Relaxed structures: amorphous Sn49Si30Zn21 oxide

A learned potential made each cell by melting and quenching, and DFT then relaxed it at 0 K.

A cell of the glass, with its volume free (O66Si11Sn18Zn8), relaxed in r2SCAN+rVV10:
103
Lattice="10.9679 0 0 0 10.9679 0 0 0 10.9679" pbc="T T T"
O 0.008 4.286 0.197
Si 0.197 2.673 0.264
Zn 8.867 0.118 0.445
O 3.641 2.189 0.407
O 8.05 4.294 0.455
O 2.832 8.877 0.632
O 9.823 1.925 0.856
Sn 9.386 5.639 0.916
O 7.638 6.772 1.008
O 5.683 8.376 1.229
Sn 0.789 8.894 1.438
O 10.931 10.647 1.402
Sn 5.69 6.114 1.494
O 1.192 2.244 1.561
Si 2.78 1.795 1.732
Sn 4.299 9.766 1.741
O 5.63 0.395 1.763
O 3.781 6.193 1.864
O 1.344 7.097 1.944
O 9.88 7.837 1.878
O 5.854 4.217 1.98
O 2.886 0.221 2.105
O 8.551 0.134 2.479
O 9.776 4.871 2.643
Sn 10.388 1.089 2.701
Si 2.751 7 2.749
O 3.267 2.761 2.926
O 3.299 8.55 3.128
Sn 6.821 0.393 3.407
Si 9.728 8.127 3.481
O 6.998 2.355 3.633
O 6.238 6.376 3.553
O 0.095 9.086 3.72
O 5.673 9.661 3.786
Sn 6.381 4.229 3.851
O 9.794 2.416 4.05
O 8.323 8.738 3.985
O 0.866 0.882 4.208
Si 9.633 5.151 4.198
O 2.429 6.289 4.156
O 9.966 6.781 4.41
Si 3.466 2.995 4.478
O 4.496 4.286 4.712
Sn 6.644 7.979 4.716
O 8.161 4.748 4.759
Zn 3.969 9.347 4.874
O 4.293 1.736 5.105
O 10.841 4.606 5.143
Zn 8.178 2.386 5.307
O 2.148 3.375 5.328
Zn 0.908 6.283 5.301
Sn 1.009 10.032 5.254
O 7.274 0.538 5.412
Sn 0.319 2.52 5.447
Zn 3.809 5.913 5.487
O 4.691 7.649 5.65
O 2.803 10.42 5.784
O 10.309 10.751 6.058
O 6.583 3.388 6.162
O 1.241 8.15 6.235
O 7.179 6.963 6.4
O 6.318 9.366 6.465
O 9.594 2.711 6.635
Sn 5.063 2.319 6.812
Si 6.868 10.834 6.845
Zn 7.154 5.115 6.892
O 2.394 5.971 6.884
O 1.121 2.012 7.32
Si 1.986 7.428 7.512
Sn 5.572 7.675 7.522
Si 9.695 10.427 7.509
O 8.203 0.02 7.737
O 5.734 0.703 7.663
Zn 1.995 3.996 7.703
O 5.253 5.698 7.742
O 9.634 8.817 7.717
O 3.837 3.319 7.907
Si 9.696 3.583 8.018
O 0.061 4.484 8.043
O 3.299 8.231 8.228
O 8.254 4.366 8.298
O 10.667 0.105 8.642
O 2.329 0.141 8.692
Si 1.014 1.087 8.657
O 0.904 7.212 8.682
O 6.268 8.621 9.064
O 9.571 2.541 9.277
Sn 4.488 4.719 9.367
O 2.559 4.871 9.519
Sn 10.264 8.283 9.46
O 5.76 3.073 9.743
Zn 0.728 5.435 9.712
Sn 2.849 9.576 9.751
O 1.009 2.018 9.984
Sn 7.804 3.069 10.012
O 9.93 6.513 10.206
O 0.771 9.19 10.367
O 5.466 6.062 10.462
O 8.734 9.293 10.532
O 4.537 10.475 10.505
O 7.32 1.188 10.629
Sn 7.054 8.228 10.772
Sn 5.333 1.313 10.871

A cell of the glass, with its volume free (O65Si11Sn18Zn7), relaxed in r2SCAN+rVV10:
101
Lattice="10.6718 0 0 0 10.6718 0 0 0 10.6718" pbc="T T T"
O 2.105 2.947 0.248
Si 6.962 10.22 0.19
O 6.514 1.079 0.327
O 6.456 4.166 0.34
O 2.529 8.097 0.309
Si 4.782 4.118 0.404
Sn 8.136 5.699 0.526
O 8.563 10.035 0.549
O 10.597 1.548 0.56
Sn 0.19 3.542 0.84
O 1.185 5.3 1.077
O 5.706 9.462 1.058
Sn 1.965 1.126 1.23
O 9.594 6.947 1.346
Sn 10.226 8.873 1.373
Zn 5.561 7.358 1.487
O 3.948 1.095 1.608
O 9.041 4.077 1.804
O 4.137 3.986 1.858
Si 2.68 8.158 1.933
Si 4.72 10.435 2.062
O 7.076 6.368 2.2
O 3.786 7.007 2.309
O 0.845 10.478 2.286
O 3.422 9.5 2.398
O 1.163 2.596 2.49
O 1.183 7.894 2.492
Zn 0.382 6.079 2.714
O 6.127 2.762 2.937
O 9.321 9.442 3.077
Si 4.861 3.605 3.276
O 5.753 10.516 3.307
O 9.05 1.931 3.424
Si 9.053 3.585 3.387
Zn 7.111 1.387 3.655
O 2.028 5.371 3.8
Sn 10.404 0.383 3.89
O 10.456 4.302 3.862
O 5.242 5.162 3.876
Sn 1.729 3.364 4.241
Sn 7.196 6.039 4.21
O 3.711 2.959 4.257
O 7.91 4.202 4.302
Sn 3.622 6.365 4.307
O 7.03 8.159 4.547
O 9.202 6.63 4.593
O 1.026 1.459 4.912
O 4.234 8.061 4.926
Sn 8.993 8.587 4.898
Sn 5.517 9.535 5.096
O 0.318 9.07 5.181
O 8.884 10.564 5.274
O 6.563 1.013 5.45
Zn 10.497 5.435 5.591
O 4.05 0.029 5.705
O 1.14 3.908 6.085
O 3.83 5.497 6.123
O 5.558 3.46 6.249
O 6.557 5.869 6.165
O 1.362 6.838 6.158
Sn 4.816 1.667 6.423
Si 0.771 8.304 6.553
Zn 0.58 2.001 6.666
O 9.184 2.411 6.67
Si 5.265 4.952 6.656
Sn 7.954 0.776 6.91
O 6.567 9.571 6.882
Zn 2.165 5.28 7.075
O 9.912 7.892 7.199
O 3.07 2.136 7.266
O 9.818 5.343 7.488
O 1.597 9.261 7.54
O 6.234 1.405 7.986
Zn 7.289 6.022 7.997
O 9.282 10.453 7.993
O 5.734 7.526 8.143
O 5.161 5.179 8.28
Si 5.827 9.143 8.281
Sn 9.39 3.499 8.362
Si 9.921 6.737 8.402
O 7.479 4.105 8.514
O 0.459 2.165 8.594
O 4.381 9.749 8.641
O 2.061 4.517 8.8
O 3.362 7.15 8.91
Sn 2.539 2.501 9.072
Si 4.902 6.514 9.244
O 0.61 6.965 9.199
Sn 2.549 9.238 9.241
O 8.546 6.768 9.297
O 6.897 9.561 9.405
O 8.555 1.982 9.494
Sn 6.609 2.552 9.609
Sn 9.882 0.45 9.724
O 2.408 0.485 9.947
O 4.558 2.938 9.93
O 9.722 4.509 10.124
Sn 2.082 6.016 10.138
O 0.351 9.517 10.3
O 6.095 6.779 10.414
O 4.065 5.493 10.513

A cell of the glass, with its volume free (O66Si11Sn18Zn8), relaxed in r2SCAN+rVV10:
103
Lattice="10.9173 0 0 0 10.9173 0 0 0 10.9173" pbc="T T T"
O 0.464 0.927 0.116
O 4.148 4.681 0.061
O 6.733 5.476 0.178
O 1.701 3.129 0.348
O 10.65 5.816 0.344
O 6.198 2.655 0.625
O 2.321 6.303 0.783
O 5.192 7.716 0.842
O 8.063 0.879 1.115
O 7.53 9.144 1.107
O 5.265 10.848 1.138
O 10.061 9.88 1.384
Sn 2.79 4.429 1.583
Si 7.116 5.308 1.695
Si 8.512 10.29 1.738
O 8.339 4.238 1.776
Si 6.462 8.13 1.754
O 2.416 10.833 1.794
Sn 1.392 1.734 1.868
Sn 10.249 4.807 2.139
O 10.503 2.795 2.169
O 7.207 6.8 2.334
Sn 7.033 2.258 2.385
O 1.074 7.98 2.42
Zn 2.915 7.383 2.475
O 3.018 2.702 2.623
O 6.134 4.493 2.793
Zn 0.816 9.888 2.789
Sn 4.159 10.595 2.756
O 3.831 5.693 2.871
O 9.781 6.561 2.946
O 1.212 4.868 2.981
O 5.838 8.816 3.143
O 0.46 0.747 3.346
O 5.499 1.358 3.316
O 8.289 10.456 3.321
Si 0.035 7.443 3.548
O 3.297 8.889 3.664
Si 5.035 5.178 3.844
Sn 10.053 2.11 4.08
O 8.015 2.262 4.086
O 10.459 8.864 4.184
O 9.764 4.281 4.303
O 3.62 0.303 4.594
O 5.52 6.528 4.614
Si 6.075 8.063 4.635
O 4.602 3.973 4.791
O 0.829 6.777 4.859
Sn 4.577 2.012 5.004
O 7.61 8.139 5.038
Sn 8.888 9.697 5.126
O 0.695 2.717 5.247
Sn 0.669 4.745 5.155
O 9.727 0.615 5.479
Sn 3.193 9.516 5.643
O 5.208 8.983 5.698
Zn 8.641 4.535 5.905
O 1.352 10.141 5.907
Zn 7.815 1.478 6.102
Zn 0.785 1.001 6.247
Zn 0.547 8.321 6.225
O 5.872 1.219 6.346
O 3.127 2.2 6.368
O 6.918 4.405 6.533
O 2.152 4.756 6.589
O 10.293 5.335 6.73
O 9.704 8.662 6.751
O 7.759 10.402 6.785
O 9.047 2.758 6.857
O 2.335 8.004 7.047
Si 3.083 3.545 7.221
Sn 5.844 10.307 7.388
O 4.449 4.365 7.461
O 3.842 10.202 7.522
Zn 2.681 6.183 7.795
Si 6.049 4.461 7.855
O 0.312 1.825 8.103
Sn 8.402 8.64 8.246
Si 9.714 2.449 8.282
O 6.451 8.722 8.44
O 6.099 5.873 8.613
O 2.672 3.184 8.746
Sn 10.158 5.541 8.699
O 6.199 3.147 8.908
Sn 2.779 8.969 8.857
O 8.78 1.38 9.079
O 8.882 6.908 9.057
O 1.455 10.498 9.071
O 1.137 5.993 9.176
O 3.63 7.133 9.172
O 9.772 3.732 9.284
O 5.927 0.345 9.511
Sn 1.699 1.703 9.647
O 9.211 9.776 9.601
Zn 4.51 3.093 10.043
Sn 7.236 1.774 10.131
O 3.655 1.323 10.307
Sn 5.131 6.338 10.275
O 3.921 9.579 10.288
O 1.081 8.235 10.363
Sn 10.908 9.965 10.461
Si 4.649 0.033 10.565
Si 1.063 6.61 10.742

A cell of the glass, with its volume free (O66Si11Sn18Zn8), relaxed in r2SCAN+rVV10:
103
Lattice="11.0106 0 0 0 11.0106 0 0 0 11.0106" pbc="T T T"
Si 3.16 6.526 0.329
O 5.221 10.347 0.35
Sn 9.635 10.759 0.427
O 10.909 7.279 0.684
Sn 6.464 8.796 0.708
O 8.423 9.051 0.724
O 2.484 10.782 0.667
O 2.737 8.05 0.757
O 5.849 4.23 0.994
O 0.948 2.838 1.165
Sn 8.984 7.017 1.406
O 6.908 6.948 1.537
O 3.829 5.904 1.719
O 0.061 10.091 1.688
Sn 1.074 8.431 1.801
Sn 3.823 10.097 1.942
Si 4.609 4.48 2.009
O 3.464 3.342 2.119
O 9.496 0.951 2.242
O 5.242 8.687 2.35
Si 1.859 3.088 2.431
O 9.594 5.441 2.452
O 9.243 8.171 3.02
Zn 0.313 0.362 3.133
O 8.081 3.115 3.238
Sn 5.687 6.941 3.231
O 2.433 9.249 3.153
O 4.527 0.262 3.283
O 1.73 1.692 3.269
O 7.179 0.569 3.381
Si 8.475 1.585 3.353
O 1.285 4.262 3.38
O 5.431 4.937 3.362
O 1.084 7.12 3.351
Sn 10.874 5.547 3.91
Si 5.764 0.687 4.181
Zn 6.787 3.843 4.338
O 5.508 2.26 4.531
O 7.22 7.061 4.475
Si 8.612 7.938 4.481
O 4.25 7.096 4.656
Sn 2.372 7.85 4.771
O 9.24 1.452 4.866
O 0.366 10.509 4.869
Zn 2.136 2.461 4.954
O 9.839 7.098 5.218
O 8.376 9.335 5.22
O 3.381 4.065 5.411
O 9.916 4.578 5.487
O 5.875 10.919 5.619
O 1.224 6.214 5.74
O 3.132 1.151 6.005
Sn 9.607 10.648 5.977
O 6.082 4.339 6.14
Zn 5.137 6.032 6.133
O 2.558 9.096 6.221
Sn 4.586 2.714 6.274
O 1.039 3.247 6.288
Sn 10.145 2.748 6.362
Sn 1.617 10.836 6.544
O 10.805 0.978 6.946
Sn 2.219 4.777 6.948
Sn 10.399 6.148 6.907
Si 6.428 0.36 7.083
O 8.046 0.132 7.239
O 10.737 9.443 7.208
O 6.055 1.932 7.344
O 3.57 6.208 7.403
O 6.123 7.115 7.533
Zn 7.347 4.084 7.578
O 8.62 5.726 7.645
O 8.844 2.93 7.829
O 3.4 3.299 7.896
O 0.583 5.049 8.158
O 5.817 10.579 8.376
O 1.73 0.162 8.468
O 8.701 8.46 8.476
O 10.983 7.363 8.633
Sn 4.545 7.491 8.653
Si 10.293 8.865 8.651
Zn 7.563 9.887 8.941
Sn 7.606 6.754 8.991
O 3.246 8.839 9.013
O 6.571 4.963 9.344
Si 3.299 2.732 9.423
Zn 8.643 1.994 9.493
O 4.014 1.282 9.659
O 1.739 2.714 9.788
O 6.392 8.199 9.826
Sn 2.972 10.575 9.786
O 10.583 9.714 9.962
Zn 5.939 0.794 10.126
Sn 0.043 5.902 10.108
O 6.754 2.549 10.156
O 4.285 3.738 10.203
O 8.015 0.239 10.281
Si 5.905 3.907 10.409
O 10.462 4.047 10.396
O 4.427 6.545 10.365
O 10.361 1.504 10.511
O 8.933 6.328 10.473
Si 0.376 2.763 10.688
O 1.924 5.679 10.762

A cell of the glass, with its volume free (O65Si11Sn18Zn7), relaxed in r2SCAN+rVV10:
101
Lattice="10.8432 0 0 0 10.8432 0 0 0 10.8432" pbc="T T T"
O 3.173 8.499 0.043
O 6.22 8.345 0.285
O 2.797 3.668 0.404
Sn 10.415 9.239 0.534
O 4.906 5.667 0.629
O 9.396 7.185 0.727
Si 10.233 5.741 0.891
O 2.517 10.721 1.131
O 6.416 0.265 1.159
O 10.374 0.283 1.183
O 5.122 2.448 1.166
Sn 9.552 2.14 1.409
O 0.831 6.215 1.413
Si 6.253 9.495 1.44
O 9.683 4.458 1.796
O 7.053 5.063 1.759
Sn 2.915 8.927 2.015
Si 6.247 1.623 2.059
Si 5.59 5.656 2.099
O 7.705 2.375 2.173
Sn 3.449 3.223 2.188
O 0.774 8.846 2.197
O 7.632 9.232 2.288
O 4.903 9.334 2.329
Zn 1.318 0.632 2.46
O 3.093 6.971 2.491
Si 1.746 6.098 2.739
O 10.737 1.925 2.99
O 2.018 4.523 2.994
O 5.822 6.978 2.969
O 4.725 4.546 3.059
O 2.52 1.964 3.345
Sn 8.192 4.525 3.258
O 5.489 1.47 3.496
Si 7.876 9.746 3.79
O 0.954 6.632 4.048
Zn 0.948 3.271 4.063
O 8.652 6.29 4.111
O 7.923 0.512 4.178
O 3.189 9.073 4.19
O 9.395 9.366 4.158
Zn 9.99 0.647 4.299
O 9.508 3.536 4.335
Sn 4.96 8.097 4.369
Sn 0.363 8.471 4.387
O 0.99 10.46 4.41
O 6.906 3.87 4.612
O 6.499 9.42 4.618
Sn 5.119 4.387 5.183
Sn 6.118 0.825 5.269
O 5.039 6.365 5.416
Si 8.832 6.63 5.652
O 3.247 4.281 5.759
O 10.131 7.549 5.924
Sn 2.518 10.245 5.913
O 0.61 3.642 5.952
O 4.326 0.193 6.069
O 9.827 1.318 6.109
O 1.534 8.522 6.213
O 5.502 2.497 6.341
Sn 9.424 3.31 6.259
O 7.586 7.454 6.307
O 4.892 8.479 6.499
O 9.012 5.317 6.661
Sn 1.859 4.674 7.048
O 6.831 10.83 6.988
O 1.33 0.537 7.066
O 6.118 4.794 7.078
Zn 8.078 9.277 7.169
O 9.971 9.801 7.216
Si 10.589 0.471 7.27
Sn 5.86 6.861 7.277
O 7.886 2.783 7.413
Si 6.367 3.242 7.551
Sn 0.357 8.214 7.808
Sn 5.152 9.982 7.816
O 0.775 6.163 7.868
O 3.115 9.665 8.042
O 10.159 3.609 8.249
O 6.686 8.51 8.463
Sn 9.563 5.547 8.628
O 10.165 1.052 8.701
O 2.343 3.765 8.676
O 9.492 7.551 8.655
O 4.806 6.322 8.846
O 5.794 3.119 9.079
Si 10.115 2.472 9.432
O 7.635 5.882 9.423
O 0.827 9.247 9.661
O 4.906 10.672 9.676
O 2.922 1.471 9.768
Zn 5.847 4.918 9.902
Sn 2.77 10.259 9.938
Si 2.158 2.894 10.003
Zn 4.961 1.705 10.136
Sn 7.873 7.821 10.069
O 10.455 5.12 10.282
O 0.597 2.555 10.386
O 8.733 9.544 10.415
O 8.88 2.564 10.454
Zn 4.482 7.277 10.457

A cell of the glass, with its volume free (O64Si11Sn17Zn8), relaxed in r2SCAN+rVV10:
100
Lattice="11.0606 0 0 0 11.0606 0 0 0 11.0606" pbc="T T T"
O 7.379 9.317 0.223
O 2.256 10.613 0.278
O 9.917 7.476 0.532
Si 3.324 9.464 0.641
O 4.857 10.009 0.59
Zn 9.984 2.71 0.719
O 6.781 6.904 0.683
O 10.811 4.422 0.937
O 1.619 6.035 0.883
O 7.353 3.536 1.034
Zn 6.41 5.173 1.045
O 2.171 3.362 1.149
Zn 4.2 3.307 1.321
O 4.492 5.264 1.365
O 6.722 0.915 1.573
Si 1.227 4.631 1.644
O 8.848 10.473 1.863
Sn 6.751 9.987 2.015
O 3 9.032 2.172
O 9.325 2.228 2.515
Sn 7.226 2.436 2.758
O 5.076 2.622 2.892
Sn 9.844 0.442 3.231
O 0.794 0.656 3.241
O 1.166 4.446 3.226
O 7.498 8.381 3.222
Si 3.982 9.007 3.442
O 5.278 9.987 3.352
Zn 1.417 2.54 3.551
O 4.538 7.493 3.657
O 7.066 4.019 3.916
O 10.804 6.862 3.865
O 3.037 1.558 4.138
Sn 9.218 7.866 4.144
O 10.015 9.768 4.303
Si 4.309 2.614 4.351
O 9.584 4.406 4.484
O 8.259 0.922 4.557
O 3.658 4.045 4.703
Sn 6.193 7.516 4.681
O 3.068 9.421 4.736
O 7.888 6.372 4.782
Si 8.106 4.726 4.92
Sn 1.948 -0.001 4.963
Sn 0.264 5.224 4.969
O 0.654 3.1 5.336
O 1.968 6.266 5.302
O 5.402 2.113 5.404
O -0.001 0.573 5.654
O 6.851 8.958 5.818
Si 10.364 9.826 5.954
O 5.378 6.316 6.08
O 0.883 9.464 6.122
Si 8.4 0.985 6.2
Zn 2.139 8.024 6.151
O 9.562 8.328 6.233
Sn 3.481 5.283 6.261
Si 10.989 2.097 6.356
O 7.649 4.33 6.447
O 9.402 2.224 6.594
O 2.739 0.505 6.706
O 9.1 10.629 6.782
O 10.637 5.32 6.933
Sn 6.238 2.947 6.99
O 7.094 1.163 7.078
O 4.708 4.109 7.435
O 3.359 7.15 7.392
O 2.038 4.569 7.455
Sn 7.874 8.806 7.486
O 0.72 1.968 7.745
Si 2.019 0.988 8.042
Sn 5.267 7.201 7.99
Si 0.726 5.235 8.091
O 7.339 6.913 8.114
Zn 8.216 5.07 8.206
O 5.894 9.067 8.356
O 6.941 3.457 8.883
O 1.361 10.854 8.93
O 2.955 1.9 9.006
O 0.793 6.615 8.988
O 8.789 9.044 9.24
Zn 4.8 4.117 9.362
O 0.279 4.205 9.372
O 5.056 6.144 9.647
O 7.011 0.35 9.773
O 9.011 5.708 9.814
O 2.993 4.657 9.98
Zn 5.765 9.968 9.996
Sn 1.815 3.093 10.095
Si 0.957 0.024 10.499
Sn 6.93 2.201 10.54
O 8.926 1.692 10.626
Sn 10.863 6.048 10.637
Sn 8.196 7.464 10.564
O 5.02 2.738 10.73
O 3.19 8.174 10.72
Sn 8.781 10.709 10.692
O 0.658 1.623 10.826
O 10.687 10.293 10.872
Sn 3.535 6.273 11.027
